Relaxed structures from a DFT study of Sn on As's site at the coherent twin boundary on (111) in BAs (F-43m); a rotation twin

They can include metastable forms, forms that only their symmetry keeps from distorting, and reference structures, such as a clean host or a free molecule. Many lattices were held, and may come from another functional. Learned potentials proposed many of the starting structures, and made any amorphous part.

A periodic cell with the fault and a point defect at one site (143 As, 144 B and 1 Sn atoms, charge -1), relaxed in r2SCAN:
288
Lattice="10.1538 -5.8623 0 0 11.7246 0 0 0 33.2042" pbc="T T T"
As 3.384 0 2.021
As 1.692 2.932 2.021
As 5.077 2.932 2.021
As 5.076 -2.927 2.053
As 8.465 -2.933 2.053
As 0 0 2.054
As 6.769 0 2.054
As 8.457 2.93 2.053
As 0.003 5.86 2.053
As 3.384 5.863 2.054
As 6.766 5.86 2.053
As 1.692 8.798 2.053
B 3.384 1.955 2.604
B 6.769 -3.908 2.741
B 1.693 -0.972 2.744
B 5.075 -0.972 2.744
B 8.463 -0.978 2.742
B 0.004 1.954 2.744
B 6.764 1.953 2.744
B 1.695 4.882 2.744
B 5.074 4.882 2.744
B 8.459 4.885 2.742
B 0 7.817 2.741
B 3.385 7.819 2.743
As 6.769 -3.908 4.819
As 10.13 -3.925 4.827
As 5.102 -0.989 4.827
As 8.468 -0.981 4.818
As 6.792 1.938 4.827
Sn 3.384 1.954 4.813
As 1.694 4.913 4.827
As 5.074 4.913 4.827
As 8.454 4.881 4.818
As -0.001 7.816 4.819
As 3.384 7.824 4.819
As 1.666 10.735 4.827
B 6.782 -1.972 5.502
B 3.384 -1.947 5.505
B 1.584 0.915 5.549
B 5.184 0.915 5.549
B 8.484 0.974 5.502
B 0.006 3.904 5.505
B 6.762 3.904 5.505
B 10.14 3.89 5.502
B 3.384 4.032 5.549
B 8.438 6.837 5.502
B 1.683 6.86 5.502
B 5.086 6.86 5.502
As 3.384 -1.953 7.579
As 6.773 -1.956 7.58
As 1.667 0.961 7.587
As 5.101 0.961 7.588
As 8.464 0.973 7.58
As 0.001 3.906 7.578
As 3.384 3.936 7.587
As 6.767 3.906 7.578
As 10.149 3.906 7.58
As 1.693 6.843 7.58
As 5.075 6.843 7.58
As 8.458 6.835 7.58
B 5.079 -2.93 8.272
B 8.462 -2.935 8.272
B 3.384 0.001 8.265
B 6.78 -0.007 8.296
B 1.694 2.929 8.265
B 5.074 2.929 8.265
B 8.46 2.927 8.272
B 0.003 5.862 8.272
B 3.384 5.874 8.297
B 6.766 5.862 8.272
B 10.142 5.855 8.296
B 1.689 8.795 8.272
As 5.078 -2.931 10.367
As 8.462 -2.935 10.367
As 3.384 -0.001 10.361
As 6.778 -0.007 10.378
As 1.692 2.929 10.361
As 5.076 2.929 10.361
As 8.46 2.928 10.367
As 0.002 5.861 10.367
As 3.384 5.871 10.379
As 6.766 5.861 10.367
As 10.144 5.856 10.378
As 1.69 8.794 10.367
B 3.384 -1.954 11.063
B 6.771 -1.959 11.07
B 1.69 0.974 11.062
B 5.078 0.974 11.062
B 8.465 0.975 11.07
B 0.001 3.906 11.062
B 3.384 3.908 11.062
B 6.767 3.906 11.062
B 10.15 3.904 11.07
B 1.69 6.842 11.07
B 5.078 6.842 11.07
B 8.457 6.837 11.07
As 6.769 -1.958 13.135
As 1.692 0.975 13.13
As 5.076 0.975 13.13
As 8.463 0.976 13.135
As 0 3.907 13.13
As 3.384 3.907 13.13
As 6.769 3.906 13.13
As 10.153 3.904 13.135
As 1.69 6.839 13.135
As 5.078 6.839 13.135
As 8.459 6.839 13.135
As 3.384 9.769 13.131
B 5.076 -0.979 13.823
B 8.462 -0.979 13.824
B 0 1.953 13.823
B 3.384 1.952 13.822
B 6.768 1.952 13.823
B 1.692 4.883 13.823
B 5.076 4.883 13.823
B 8.46 4.883 13.824
B -0.001 7.815 13.83
B 3.384 7.815 13.824
B 6.769 7.815 13.83
B 1.692 10.746 13.823
As 5.076 -0.979 15.894
As 8.462 -0.979 15.895
As 0 1.953 15.894
As 3.384 1.953 15.893
As 6.769 1.953 15.894
As 1.692 4.884 15.894
As 5.077 4.884 15.894
As 8.461 4.883 15.895
As 0 7.815 15.898
As 3.384 7.815 15.895
As 6.769 7.815 15.898
As 1.692 10.746 15.894
B 8.462 -2.933 16.587
B 3.384 -0.001 16.585
B 6.769 -0.002 16.586
B 1.692 2.93 16.586
B 5.076 2.93 16.586
B 8.461 2.93 16.587
B 0 5.86 16.587
B 3.384 5.861 16.585
B 6.769 5.86 16.587
B 1.692 8.792 16.587
B 5.076 8.792 16.587
B 0 11.723 16.585
As 5.077 -2.932 18.657
As 8.462 -2.932 18.657
As 0 -0.001 18.657
As 3.385 -0.001 18.657
As 6.769 -0.001 18.657
As 1.692 2.93 18.657
As 5.077 2.93 18.657
As 8.461 2.93 18.658
As 0 5.861 18.657
As 3.385 5.861 18.657
As 6.769 5.861 18.657
As 1.693 8.793 18.657
B 3.384 -1.955 19.349
B 6.769 -1.955 19.348
B 1.692 0.976 19.348
B 5.077 0.976 19.348
B 8.461 0.976 19.348
B 0 3.907 19.349
B 3.384 3.907 19.348
B 6.769 3.907 19.349
B 1.692 6.838 19.348
B 5.077 6.838 19.348
B 8.461 6.838 19.348
B 0 9.769 19.348
As 8.462 -4.886 21.419
As 3.385 -1.955 21.419
As 6.769 -1.955 21.419
As 1.693 0.977 21.419
As 5.077 0.977 21.419
As 8.462 0.977 21.419
As 0 3.908 21.419
As 3.385 3.908 21.419
As 6.769 3.908 21.419
As 1.693 6.839 21.419
As 5.077 6.839 21.419
As 0 9.77 21.419
B 6.769 -3.909 22.11
B 1.693 -0.978 22.11
B 5.077 -0.978 22.11
B 8.462 -0.978 22.11
B 0 1.954 22.11
B 3.385 1.954 22.11
B 6.769 1.954 22.11
B 1.692 4.885 22.11
B 5.077 4.885 22.11
B 8.462 4.885 22.11
B 0 7.816 22.11
B 3.385 7.816 22.11
As 6.77 -3.908 24.179
As 1.693 -0.977 24.179
As 5.077 -0.977 24.18
As 8.462 -0.977 24.18
As 0 1.954 24.18
As 3.385 1.954 24.18
As 6.77 1.954 24.18
As 1.693 4.885 24.179
As 5.077 4.885 24.18
As 8.462 4.885 24.18
As 0 7.816 24.179
As 3.385 7.816 24.18
B 5.077 -2.931 24.871
B 8.461 -2.931 24.871
B 0.001 0 24.87
B 3.385 0 24.872
B 6.769 0 24.87
B 1.693 2.931 24.872
B 5.077 2.931 24.872
B 8.462 2.931 24.871
B 0 5.862 24.871
B 3.385 5.862 24.87
B 6.769 5.862 24.871
B 1.692 8.793 24.871
As 5.077 -2.931 26.964
As 8.461 -2.93 26.964
As 0.001 0.001 26.962
As 3.385 0 26.965
As 6.768 0.001 26.962
As 1.692 2.932 26.965
As 5.077 2.932 26.965
As 8.462 2.932 26.964
As 0 5.863 26.964
As 3.385 5.862 26.962
As 6.77 5.863 26.964
As 1.693 8.793 26.964
B 6.77 -3.908 27.66
B 1.692 -0.977 27.659
B 5.078 -0.977 27.659
B 8.46 -0.975 27.657
B 0 1.955 27.659
B 3.385 1.955 27.661
B 6.77 1.955 27.659
B 1.692 4.886 27.659
B 5.078 4.886 27.659
B 8.464 4.887 27.657
B 0 7.817 27.66
B 3.385 7.814 27.657
As 6.769 -3.908 29.729
As 1.693 -0.978 29.727
As 5.077 -0.978 29.727
As 8.458 -0.974 29.724
As -0.001 1.956 29.727
As 3.385 1.955 29.73
As 6.77 1.956 29.727
As 1.691 4.886 29.727
As 5.078 4.886 29.727
As 8.465 4.888 29.724
As 0 7.817 29.729
As 3.385 7.813 29.724
B 8.462 -4.884 30.418
B 6.769 -1.953 30.418
B 10.148 -1.95 30.409
B 1.691 0.977 30.417
B 5.079 0.977 30.417
B 8.461 0.978 30.418
B 3.385 3.911 30.417
B 6.776 3.913 30.409
B 1.692 6.84 30.418
B 5.077 6.84 30.418
B 0.001 9.771 30.418
B 3.385 9.764 30.409
As 8.462 -4.884 32.492
As 6.768 -1.953 32.493
As 10.146 -1.949 32.477
As 1.692 0.977 32.489
As 5.077 0.977 32.489
As 8.461 0.978 32.492
As 3.385 3.91 32.488
As 6.777 3.913 32.477
As 1.692 6.839 32.492
As 5.077 6.839 32.493
As 0.001 9.771 32.493
As 3.384 9.762 32.477
B 5.076 -2.931 33.181
B 8.461 -2.929 33.181
B 0 0.001 33.182
B 3.385 -0.02 33.162
B 6.769 0.001 33.182
B 10.153 0.001 33.181
B 1.675 2.942 33.162
B 5.095 2.942 33.162
B 8.462 2.933 33.181
B 3.385 5.863 33.182
B 6.771 5.863 33.181
B 1.693 8.793 33.181

A periodic cell with the fault and a point defect at one site (143 As, 144 B and 1 Sn atoms, charge -1), relaxed in r2SCAN:
288
Lattice="10.1538 -5.8623 0 0 11.7246 0 0 0 33.2042" pbc="T T T"
As 5.077 -2.931 2.052
As 8.462 -2.931 2.052
As 0 0 2.053
As 3.385 0 2.053
As 6.769 0 2.053
As 1.692 2.931 2.053
As 5.077 2.931 2.053
As 8.461 2.931 2.052
As 0 5.862 2.052
As 3.385 5.862 2.053
As 6.769 5.862 2.052
As 1.692 8.793 2.052
B 6.769 -3.908 2.742
B 1.693 -0.977 2.744
B 5.077 -0.977 2.744
B 8.462 -0.977 2.743
B 0 1.954 2.744
B 3.385 1.954 2.744
B 6.769 1.954 2.744
B 1.692 4.885 2.744
B 5.077 4.885 2.744
B 8.462 4.885 2.743
B 0 7.816 2.742
B 3.385 7.816 2.743
As 6.769 -3.908 4.812
As 1.692 -0.978 4.815
As 5.077 -0.978 4.815
As 8.462 -0.977 4.814
As 0 1.954 4.815
As 3.385 1.954 4.816
As 6.77 1.954 4.815
As 1.692 4.885 4.815
As 5.077 4.885 4.815
As 8.462 4.885 4.814
As 0 7.816 4.812
As 3.385 7.816 4.814
B 8.46 -4.885 5.503
B 3.385 -1.955 5.505
B 6.77 -1.956 5.503
B 1.692 0.977 5.506
B 5.077 0.977 5.506
B 8.463 0.977 5.503
B 0 3.908 5.505
B 3.385 3.908 5.506
B 6.77 3.908 5.505
B 1.692 6.84 5.503
B 5.078 6.84 5.503
B 0 9.769 5.503
As 3.385 -1.955 7.576
As 6.771 -1.956 7.573
As 1.691 0.976 7.576
As 5.078 0.976 7.576
As 8.464 0.976 7.573
As 0 3.908 7.576
As 3.385 3.909 7.576
As 6.77 3.908 7.576
As 10.153 3.906 7.573
As 1.692 6.841 7.573
As 5.078 6.841 7.573
As 8.459 6.839 7.573
B 5.078 -2.931 8.267
B 8.462 -2.933 8.267
B 3.385 -0.002 8.266
B 6.775 -0.004 8.259
B 1.691 2.932 8.266
B 5.079 2.932 8.266
B 8.462 2.93 8.267
B 0.002 5.862 8.267
B 3.385 5.869 8.259
B 6.769 5.862 8.267
B 10.148 5.859 8.259
B 1.692 8.794 8.267
As 6.778 -0.005 10.348
As 3.385 5.871 10.348
As 10.146 5.857 10.348
As 5.078 -2.931 10.363
As 8.462 -2.933 10.363
As 3.385 -0.001 10.359
As 1.692 2.931 10.359
As 5.078 2.931 10.359
As 8.462 2.929 10.363
As 0.002 5.862 10.363
As 6.768 5.862 10.363
As 1.692 8.794 10.363
B 1.675 0.967 11.038
B 5.094 0.967 11.038
B 3.385 3.928 11.038
B 3.385 -1.955 11.057
B 6.771 -1.954 11.056
B 8.462 0.975 11.056
B 0 3.908 11.057
B 6.769 3.908 11.057
B 10.153 3.908 11.056
B 1.694 6.84 11.056
B 5.076 6.84 11.056
B 8.461 6.838 11.056
As 8.465 -4.884 13.129
As 3.385 -1.955 13.13
As 6.766 -1.952 13.129
As 1.693 0.977 13.098
As 5.077 0.977 13.098
As 8.459 0.978 13.129
As 0 3.908 13.13
As 3.385 3.908 13.099
As 6.77 3.908 13.13
As 1.693 6.835 13.129
As 5.077 6.835 13.129
As 0.004 9.772 13.129
B 3.385 1.953 13.683
B 6.77 -3.909 13.817
B 1.696 -0.974 13.82
B 5.074 -0.974 13.82
B 8.46 -0.976 13.818
B 0.005 1.955 13.82
B 6.765 1.955 13.82
B 1.694 4.88 13.82
B 5.076 4.88 13.82
B 8.464 4.886 13.818
B 0 7.816 13.817
B 3.385 7.814 13.818
As 6.77 -3.909 15.894
As 10.131 -3.893 15.902
As 5.075 -1.006 15.902
As 8.456 -0.974 15.894
Sn 3.385 1.954 15.892
As 6.793 1.97 15.902
As 1.667 4.897 15.902
As 5.103 4.897 15.902
As 8.469 4.888 15.894
As 0.001 7.816 15.894
As 3.385 7.808 15.894
As 1.695 10.719 15.902
B 8.439 -2.929 16.577
B 3.385 -0.125 16.626
B 0.007 0.003 16.579
B 6.763 0.003 16.579
B 10.141 0.018 16.577
B 8.485 2.933 16.577
B 1.584 2.993 16.626
B 5.185 2.993 16.626
B 3.385 5.854 16.579
B 6.783 5.88 16.577
B 1.683 8.772 16.577
B 5.087 8.772 16.577
As 8.459 -2.929 18.657
As 0.002 0 18.654
As 3.385 -0.03 18.666
As 6.768 0.001 18.654
As 10.151 0 18.657
As 1.668 2.945 18.665
As 5.103 2.945 18.666
As 8.465 2.934 18.657
As 3.385 5.86 18.654
As 6.774 5.863 18.657
As 1.694 8.789 18.657
As 5.076 8.789 18.657
B 8.463 -4.884 19.347
B 6.767 -1.955 19.347
B 1.694 0.978 19.341
B 5.076 0.978 19.341
B 8.461 0.979 19.347
B 3.385 3.906 19.341
B 1.691 6.837 19.347
B 5.079 6.837 19.347
B 0.003 9.77 19.347
B 10.144 -1.949 19.372
B 6.78 3.914 19.372
B 3.385 9.758 19.372
As 8.464 -4.885 21.42
As 6.768 -1.954 21.42
As 10.145 -1.949 21.433
As 1.693 0.977 21.415
As 5.077 0.977 21.415
As 8.46 0.978 21.42
As 3.385 3.908 21.415
As 6.779 3.913 21.433
As 1.693 6.837 21.42
As 5.078 6.837 21.42
As 0.002 9.771 21.421
As 3.385 9.759 21.433
B 6.77 -3.909 22.112
B 1.694 -0.978 22.113
B 5.076 -0.978 22.113
B 8.456 -0.974 22.12
B 0.001 1.955 22.113
B 3.385 1.954 22.108
B 6.769 1.955 22.113
B 1.692 4.884 22.113
B 5.078 4.884 22.113
B 8.468 4.888 22.121
B 0 7.816 22.112
B 3.385 7.809 22.121
As 6.77 -3.909 24.182
As 1.693 -0.977 24.183
As 5.077 -0.977 24.183
As 8.458 -0.975 24.187
As 0.001 1.954 24.183
As 3.385 1.954 24.18
As 6.769 1.954 24.183
As 1.693 4.885 24.183
As 5.077 4.885 24.183
As 8.466 4.887 24.187
As 0 7.816 24.182
As 3.385 7.812 24.187
B 5.077 -2.932 24.876
B 8.461 -2.931 24.876
B 0.002 0.001 24.88
B 3.385 0 24.875
B 6.767 0.001 24.88
B 1.693 2.931 24.875
B 5.077 2.931 24.875
B 8.462 2.931 24.876
B 0 5.862 24.876
B 3.385 5.86 24.88
B 6.77 5.862 24.876
B 1.693 8.793 24.876
As 5.077 -2.931 26.969
As 8.461 -2.931 26.969
As 0.001 0 26.971
As 3.384 0 26.968
As 6.768 0 26.97
As 1.692 2.931 26.968
As 5.077 2.931 26.968
As 8.461 2.931 26.969
As 0 5.862 26.969
As 3.384 5.861 26.97
As 6.769 5.862 26.969
As 1.692 8.793 26.969
B 6.769 -3.908 27.666
B 1.693 -0.977 27.666
B 5.077 -0.977 27.666
B 8.461 -0.977 27.666
B 0 1.954 27.666
B 3.385 1.954 27.665
B 6.769 1.954 27.666
B 1.692 4.885 27.666
B 5.077 4.885 27.666
B 8.462 4.885 27.666
B 0 7.816 27.666
B 3.385 7.816 27.666
As 6.769 -3.908 29.733
As 1.692 -0.977 29.733
As 5.076 -0.977 29.733
As 8.461 -0.977 29.733
As 0 1.954 29.733
As 3.384 1.954 29.733
As 6.769 1.954 29.733
As 1.692 4.885 29.733
As 5.077 4.885 29.733
As 8.461 4.885 29.733
As 0 7.816 29.733
As 3.384 7.816 29.733
B 8.461 -4.885 30.424
B 3.385 -1.954 30.424
B 6.769 -1.954 30.424
B 1.692 0.977 30.424
B 5.077 0.977 30.424
B 8.461 0.977 30.424
B 0 3.908 30.424
B 3.384 3.908 30.424
B 6.769 3.908 30.424
B 1.692 6.839 30.424
B 5.077 6.839 30.424
B 0 9.771 30.424
As 8.461 -4.886 32.495
As 3.384 -1.954 32.495
As 6.769 -1.954 32.495
As 1.692 0.977 32.495
As 5.077 0.977 32.495
As 8.461 0.977 32.495
As 0 3.908 32.495
As 3.384 3.908 32.495
As 6.769 3.908 32.495
As 1.692 6.839 32.495
As 5.077 6.839 32.495
As 0 9.77 32.495
B 5.077 -2.931 33.185
B 8.462 -2.931 33.186
B 0 0 33.186
B 3.385 0 33.186
B 6.769 0 33.186
B 1.692 2.931 33.186
B 5.077 2.931 33.186
B 8.461 2.931 33.185
B 0 5.862 33.185
B 3.385 5.862 33.186
B 6.769 5.862 33.186
B 1.692 8.794 33.185

A periodic cell with the fault and a point defect at one site (143 As, 144 B and 1 Sn atoms, charge -1), relaxed in r2SCAN:
288
Lattice="10.1538 -5.8623 0 0 11.7246 0 0 0 33.2042" pbc="T T T"
As 5.084 -2.934 2.056
As 8.463 -2.902 2.065
Sn 0 0 2.053
As 3.408 -0.015 2.064
As 6.769 0.001 2.055
As 5.07 2.928 2.055
As 8.436 2.919 2.064
As 1.691 2.96 2.064
As 6.746 5.847 2.064
As 0 5.87 2.056
As 3.385 5.863 2.055
As 1.718 8.781 2.064
B 6.776 -3.911 2.741
B 5.1 -0.978 2.739
B 8.453 -0.955 2.738
B 6.755 1.936 2.739
B 3.378 1.951 2.741
B 1.702 4.907 2.739
B 5.054 4.883 2.739
B 0 7.824 2.741
B 3.399 7.799 2.739
B 1.8 -1.039 2.787
B 0 2.079 2.786
B 8.354 4.823 2.787
As 6.771 -3.909 4.815
As 1.717 -0.991 4.827
As 5.08 -0.98 4.818
As 8.463 -0.973 4.818
As 0 1.983 4.827
As 3.383 1.953 4.815
As 6.766 1.953 4.818
As 1.691 4.889 4.818
As 5.075 4.883 4.818
As 8.437 4.871 4.827
As 0 7.819 4.815
As 3.388 7.816 4.818
B 8.463 -4.886 5.502
B 3.395 -1.96 5.532
B 6.772 -1.953 5.508
B 1.691 0.977 5.502
B 5.076 0.976 5.508
B 8.461 0.979 5.508
B 0 3.921 5.532
B 3.383 3.909 5.508
B 6.759 3.902 5.532
B 1.694 6.841 5.508
B 5.078 6.838 5.508
B 0 9.773 5.502
As 8.462 -4.885 7.575
As 3.394 -1.96 7.592
As 6.771 -1.955 7.58
As 1.692 0.977 7.575
As 5.076 0.976 7.58
As 8.462 0.979 7.581
As 0 3.919 7.591
As 3.383 3.907 7.58
As 6.76 3.903 7.592
As 1.693 6.841 7.581
As 5.079 6.838 7.58
As 0 9.77 7.575
B 5.083 -2.934 8.282
B 8.463 -2.93 8.274
B 0 0 8.269
B 3.385 -0.001 8.274
B 6.77 0 8.273
B 1.692 2.932 8.274
B 5.072 2.928 8.282
B 8.46 2.932 8.274
B 0.001 5.869 8.282
B 3.385 5.862 8.273
B 6.77 5.861 8.274
B 1.694 8.794 8.274
As 5.08 -2.933 10.371
As 8.462 -2.931 10.367
As 0.001 0 10.364
As 3.385 0 10.366
As 6.77 0 10.367
As 1.693 2.931 10.367
As 5.075 2.929 10.371
As 8.462 2.931 10.367
As 0.001 5.866 10.371
As 3.385 5.862 10.367
As 6.77 5.862 10.367
As 1.693 8.793 10.367
B 8.462 -4.886 11.063
B 3.386 -1.954 11.064
B 6.771 -1.954 11.066
B 1.692 0.977 11.063
B 5.077 0.976 11.066
B 8.461 0.978 11.066
B 0.001 3.909 11.064
B 3.384 3.908 11.066
B 6.769 3.908 11.064
B 1.694 6.84 11.066
B 5.078 6.838 11.066
B 0 9.771 11.063
As 8.463 -4.885 13.13
As 3.385 -1.954 13.131
As 6.771 -1.954 13.132
As 1.693 0.977 13.131
As 5.077 0.976 13.133
As 8.462 0.978 13.133
As 0.001 3.908 13.132
As 3.385 3.909 13.133
As 6.77 3.908 13.132
As 1.694 6.84 13.133
As 5.078 6.839 13.133
As 0.001 9.771 13.13
B 6.77 -3.909 13.823
B 1.693 -0.977 13.822
B 5.078 -0.978 13.824
B 8.462 -0.977 13.824
B 0.001 1.954 13.822
B 3.385 1.954 13.823
B 6.769 1.954 13.824
B 1.693 4.885 13.824
B 5.077 4.885 13.824
B 8.462 4.885 13.822
B 0.001 7.817 13.823
B 3.385 7.816 13.824
As 6.77 -3.908 15.894
As 1.693 -0.977 15.893
As 5.078 -0.977 15.894
As 8.462 -0.977 15.894
As 0.001 1.954 15.893
As 3.385 1.954 15.894
As 6.77 1.954 15.894
As 1.693 4.885 15.894
As 5.078 4.885 15.894
As 8.462 4.885 15.893
As 0.001 7.817 15.893
As 3.385 7.817 15.894
B 5.078 -2.931 16.585
B 8.462 -2.931 16.585
B 0.001 0 16.585
B 3.385 0 16.585
B 6.77 0 16.585
B 1.693 2.931 16.585
B 5.077 2.931 16.585
B 8.462 2.931 16.585
B 0 5.863 16.585
B 3.385 5.862 16.585
B 6.77 5.862 16.585
B 1.693 8.794 16.585
As 5.078 -2.931 18.656
As 8.462 -2.931 18.656
As 0.001 0 18.656
As 3.385 0 18.656
As 6.77 0 18.656
As 1.693 2.931 18.656
As 5.077 2.931 18.656
As 8.462 2.932 18.656
As 0 5.863 18.656
As 3.385 5.862 18.656
As 6.77 5.863 18.656
As 1.693 8.794 18.656
B 8.462 -4.885 19.347
B 3.385 -1.954 19.347
B 6.77 -1.954 19.347
B 1.693 0.977 19.347
B 5.077 0.977 19.347
B 8.462 0.977 19.347
B 0 3.908 19.347
B 3.385 3.908 19.347
B 6.77 3.908 19.347
B 1.693 6.839 19.347
B 5.077 6.839 19.347
B 0 9.771 19.347
As 8.462 -4.885 21.419
As 3.385 -1.954 21.418
As 6.769 -1.954 21.418
As 1.693 0.977 21.418
As 5.077 0.977 21.418
As 8.462 0.977 21.418
As 0 3.908 21.418
As 3.385 3.908 21.418
As 6.77 3.908 21.418
As 1.693 6.839 21.418
As 5.077 6.84 21.418
As 0 9.771 21.419
B 6.769 -3.908 22.109
B 1.693 -0.977 22.109
B 5.077 -0.977 22.108
B 8.461 -0.977 22.108
B 0 1.954 22.109
B 3.385 1.954 22.109
B 6.77 1.954 22.108
B 1.693 4.885 22.108
B 5.077 4.886 22.108
B 8.462 4.885 22.109
B 0 7.816 22.109
B 3.385 7.816 22.108
As 6.769 -3.908 24.179
As 1.693 -0.977 24.179
As 5.077 -0.976 24.178
As 8.462 -0.977 24.178
As 0.001 1.954 24.179
As 3.386 1.955 24.179
As 6.77 1.954 24.178
As 1.693 4.885 24.178
As 5.078 4.886 24.178
As 8.462 4.886 24.179
As 0.001 7.816 24.179
As 3.385 7.817 24.178
B 5.075 -2.93 24.868
B 8.461 -2.931 24.87
B 0 0 24.872
B 3.386 0 24.87
B 6.77 0 24.87
B 1.693 2.932 24.87
B 5.079 2.933 24.868
B 8.462 2.931 24.87
B 0 5.86 24.868
B 3.385 5.862 24.87
B 6.769 5.863 24.87
B 1.693 8.793 24.87
As 5.074 -2.929 26.959
As 8.46 -2.931 26.962
As 0 0 26.965
As 3.386 0.001 26.963
As 6.769 0 26.964
As 1.694 2.932 26.962
As 5.081 2.933 26.959
As 8.462 2.93 26.963
As 0 5.859 26.96
As 3.385 5.863 26.964
As 6.768 5.864 26.963
As 1.692 8.792 26.963
B 6.763 -3.904 27.651
B 1.694 -0.978 27.658
B 5.077 -0.976 27.659
B 8.462 -0.977 27.659
B 0 1.956 27.658
B 3.391 1.958 27.651
B 6.77 1.955 27.659
B 1.693 4.885 27.659
B 5.078 4.886 27.659
B 8.46 4.885 27.658
B 0 7.81 27.651
B 3.384 7.817 27.659
As 6.762 -3.903 29.715
As 1.693 -0.977 29.727
As 5.077 -0.976 29.73
As 8.461 -0.977 29.73
As 0 1.955 29.727
As 3.392 1.959 29.715
As 6.77 1.955 29.73
As 1.693 4.885 29.73
As 5.077 4.887 29.73
As 8.461 4.885 29.727
As 0 7.808 29.716
As 3.384 7.817 29.73
B 8.444 -4.875 30.4
B 3.385 -1.953 30.42
B 6.768 -1.954 30.419
B 1.71 0.987 30.4
B 5.077 0.979 30.418
B 8.462 0.977 30.418
B 0 3.909 30.42
B 3.386 3.909 30.418
B 6.769 3.909 30.42
B 1.692 6.839 30.418
B 5.077 6.841 30.418
B 0 9.751 30.4
As 8.461 -4.885 32.463
As 3.385 -1.953 32.496
As 6.773 -1.955 32.495
As 1.692 0.978 32.463
As 5.073 0.976 32.494
As 8.462 0.981 32.494
As 0 3.909 32.496
As 3.381 3.907 32.494
As 6.769 3.909 32.496
As 1.692 6.844 32.494
As 5.08 6.838 32.494
As 0 9.771 32.463
B 0 0.001 33.048
B 5.079 -2.931 33.184
B 8.465 -2.934 33.186
B 3.38 0 33.186
B 6.769 0.001 33.183
B 1.689 2.929 33.185
B 5.075 2.931 33.183
B 8.463 2.936 33.186
B 0 5.865 33.184
B 3.385 5.863 33.183
B 6.773 5.862 33.186
B 1.691 8.798 33.186
